Relaxed crystal structures

CrZrTe4 (P2/m), relaxed in r2SCAN+rVV10:
{"group": "P2/m", "cell": {"a": 6.659, "b": 3.919, "c": 6.566, "beta": 90.61}, "sites": [["Cr", "1a", 0, 0, 0], ["Zr", "1e", 0.5, 0.5, 0], ["Te", "2m", 0.3197, 0, 0.7323], ["Te", "2n", 0.1509, 0.5, 0.2501]]}

CrSe2 (P-3m1), relaxed in vdW-DF-cx:
{"group": "P-3m1", "cell": {"a": 3.316, "c": 6.111}, "sites": [["Cr", "1a", 0, 0, 0], ["Se", "2d", "1/3", "2/3", 0.2528]]}

CaMnC (P4/nmm), relaxed in r2SCAN+rVV10:
{"group": "P4/nmm", "origin": 2, "cell": {"a": 3.407, "c": 8.379}, "sites": [["Ca", "2c", 0.25, 0.25, 0.3012], ["Mn", "2a", 0.75, 0.25, 0], ["C", "2c", 0.25, 0.25, 0.874]]}
